Relaxed crystal structures

Gd(SeO3)F (P21/m), relaxed in r2SCAN:
{"group": "P2_1/m", "cell": {"a": 4.477, "b": 7.11, "c": 6.613, "beta": 96.76}, "sites": [["Gd", "2e", 0.0432, 0.25, 0.1354], ["Se", "2e", 0.8168, 0.25, 0.6463], ["O", "2e", 0.0784, 0.25, 0.4862], ["O", "4f", 0.0647, 0.5753, 0.1825], ["F", "2e", 0.5435, 0.25, 0.1471]]}

GdSF (P4/nmm), relaxed in r2SCAN:
{"group": "P4/nmm", "origin": 2, "cell": {"a": 3.835, "c": 6.862}, "sites": [["Gd", "2c", 0.25, 0.25, 0.2287], ["S", "2c", 0.25, 0.25, 0.6464], ["F", "2a", 0.75, 0.25, 0]]}

GdYb3O4F (R3m), relaxed in r2SCAN:
{"group": "R3m", "cell": {"a": 3.536, "c": 34.886}, "sites": [["F", "3a", 0, 0, 0], ["Yb", "3a", 0, 0, 0.6915], ["O", "3a", 0, 0, 0.3974], ["Yb", "3a", 0, 0, 0.1024], ["O", "3a", 0, 0, 0.8081], ["Yb", "3a", 0, 0, 0.5122], ["O", "3a", 0, 0, 0.2179], ["Gd", "3a", 0, 0, 0.9274], ["O", "3a", 0, 0, 0.6183]]}

GdBi2O4F (I-4m2), relaxed in r2SCAN:
{"group": "I-4m2", "cell": {"a": 3.902, "c": 17.566}, "sites": [["Gd", "2a", 0, 0, 0], ["Bi", "4e", 0, 0, 0.3569], ["O", "4f", 0, 0.5, 0.078], ["O", "4f", 0, 0.5, 0.9168], ["F", "2c", 0, 0.5, 0.25]]}

GdBi2O4F (P4/mmm), relaxed in r2SCAN:
{"group": "P4/mmm", "cell": {"a": 3.827, "c": 8.59}, "sites": [["Gd", "1a", 0, 0, 0], ["Bi", "2h", 0.5, 0.5, 0.2962], ["O", "4i", 0, 0.5, 0.1662], ["F", "1b", 0, 0, 0.5]]}

GdBi2O4F (P2/m), relaxed in r2SCAN:
{"group": "P2/m", "cell": {"a": 3.952, "b": 3.795, "c": 8.561, "beta": 101.08}, "sites": [["Gd", "1a", 0, 0, 0], ["Bi", "2n", 0.6421, 0.5, 0.3006], ["O", "2n", 0.0665, 0.5, 0.1735], ["O", "2m", 0.5647, 0, 0.1643], ["F", "1c", 0, 0, 0.5]]}

GdBi2O4F (R-3m), relaxed in r2SCAN:
{"group": "R-3m", "cell": {"a": 3.899, "c": 27.818}, "sites": [["Gd", "3a", 0, 0, 0], ["Bi", "6c", 0, 0, 0.2263], ["O", "6c", 0, 0, 0.3022], ["O", "6c", 0, 0, 0.0901], ["F", "3b", 0, 0, 0.5]]}

GdHf2O5F (Imm2), relaxed in r2SCAN:
{"group": "Imm2", "cell": {"a": 11.137, "b": 3.647, "c": 5.229}, "sites": [["Gd", "2a", 0, 0, 0], ["Hf", "4c", 0.3192, 0, 0.054], ["F", "2b", 0, 0.5, 0.2516], ["O", "2b", 0, 0.5, 0.7162], ["O", "4c", 0.3224, 0.5, 0.2844], ["O", "4c", 0.3307, 0.5, 0.8015]]}

GdYbO2F (P-3m1), relaxed in r2SCAN:
{"group": "P-3m1", "cell": {"a": 3.695, "c": 11.95}, "sites": [["Gd", "2d", "1/3", "2/3", 0.1258], ["Yb", "2d", "1/3", "2/3", 0.642], ["O", "2d", "1/3", "2/3", 0.9275], ["O", "2c", 0, 0, 0.2545], ["F", "2d", "1/3", "2/3", 0.4368]]}
